Relaxed structures: SrCoSi

One point defect at a time was put into SrCoSi: Si vacancy; Co vacancy; Si-on-Co antisite. The perfect cell has 24 atoms. Its lattice was held, and the atoms relaxed.

A neutral Si vacancy in SrCoSi (P4/nmm), 24-atom cell, relaxed in r2SCAN:
{"group": "I4mm", "cell": {"a": 7.784, "c": 18.126}, "sites": [["Co", "8d", 0, 0.2452, 0.5002], ["Co", "8d", 0, 0.2471, 0.9994], ["Si", "2a", 0, 0, 0.9361], ["Si", "4b", 0, 0.5, 0.4424], ["Si", "8c", 0.2493, 0.2493, 0.5589], ["Sr", "2a", 0, 0, 0.1473], ["Sr", "2a", 0, 0, 0.6467], ["Sr", "4b", 0, 0.5, 0.1471], ["Sr", "8c", 0.2463, 0.2463, 0.3555]]}

A neutral Si vacancy in SrCoSi (P4/nmm), 24-atom cell, relaxed in PBEsol:
{"group": "I4mm", "cell": {"a": 7.741, "c": 17.53}, "sites": [["Co", "8d", 0, 0.2406, 0.4992], ["Co", "8d", 0, 0.246, 0.9993], ["Si", "2a", 0, 0, 0.9318], ["Si", "4b", 0, 0.5, 0.4408], ["Si", "8c", 0.2494, 0.2494, 0.5617], ["Sr", "2a", 0, 0, 0.1492], ["Sr", "2a", 0, 0, 0.6502], ["Sr", "4b", 0, 0.5, 0.1488], ["Sr", "8c", 0.2453, 0.2453, 0.3533]]}

A neutral Co vacancy in SrCoSi (P4/nmm), 24-atom cell, relaxed in r2SCAN:
{"group": "I-4m2", "cell": {"a": 7.784, "c": 18.126}, "sites": [["Co", "2b", 0, 0, 0.5], ["Co", "4f", 0, 0.5, 0.5028], ["Co", "8g", 0.2426, 0.2426, 0.5], ["Si", "8i", 0, 0.2319, 0.0469], ["Si", "8i", 0, 0.2464, 0.5646], ["Sr", "8i", 0, 0.2473, 0.8511], ["Sr", "8i", 0, 0.2591, 0.3548]]}

A neutral Co vacancy in SrCoSi (P4/nmm), 24-atom cell, relaxed in PBEsol:
{"group": "I-4m2", "cell": {"a": 7.741, "c": 17.53}, "sites": [["Co", "2b", 0, 0, 0.5], ["Co", "4f", 0, 0.5, 0.5026], ["Co", "8g", 0.2414, 0.2414, 0.5], ["Si", "8i", 0, 0.2258, 0.0471], ["Si", "8i", 0, 0.2469, 0.5682], ["Sr", "8i", 0, 0.2468, 0.8479], ["Sr", "8i", 0, 0.2612, 0.3536]]}

A neutral Si-on-Co antisite in SrCoSi (P4/nmm), 24-atom cell, relaxed in r2SCAN:
{"group": "I-4m2", "cell": {"a": 7.784, "c": 18.126}, "sites": [["Co", "2b", 0, 0, 0.5], ["Co", "4f", 0, 0.5, 0.0012], ["Co", "8g", 0.2449, 0.2449, 0], ["Si", "2a", 0, 0, 0], ["Si", "8i", 0, 0.2501, 0.5599], ["Si", "8i", 0, 0.2615, 0.0693], ["Sr", "8i", 0, 0.2439, 0.3491], ["Sr", "8i", 0, 0.2516, 0.8506]]}

A neutral Si-on-Co antisite in SrCoSi (P4/nmm), 24-atom cell, relaxed in PBEsol:
{"group": "I-4m2", "cell": {"a": 7.741, "c": 17.53}, "sites": [["Co", "2a", 0, 0, 0], ["Co", "4f", 0, 0.5, 0.5014], ["Co", "8g", 0.2439, 0.2439, 0.5], ["Si", "2b", 0, 0, 0.5], ["Si", "8i", 0, 0.2503, 0.0623], ["Si", "8i", 0, 0.2623, 0.5729], ["Sr", "8i", 0, 0.2428, 0.8465], ["Sr", "8i", 0, 0.2518, 0.3485]]}
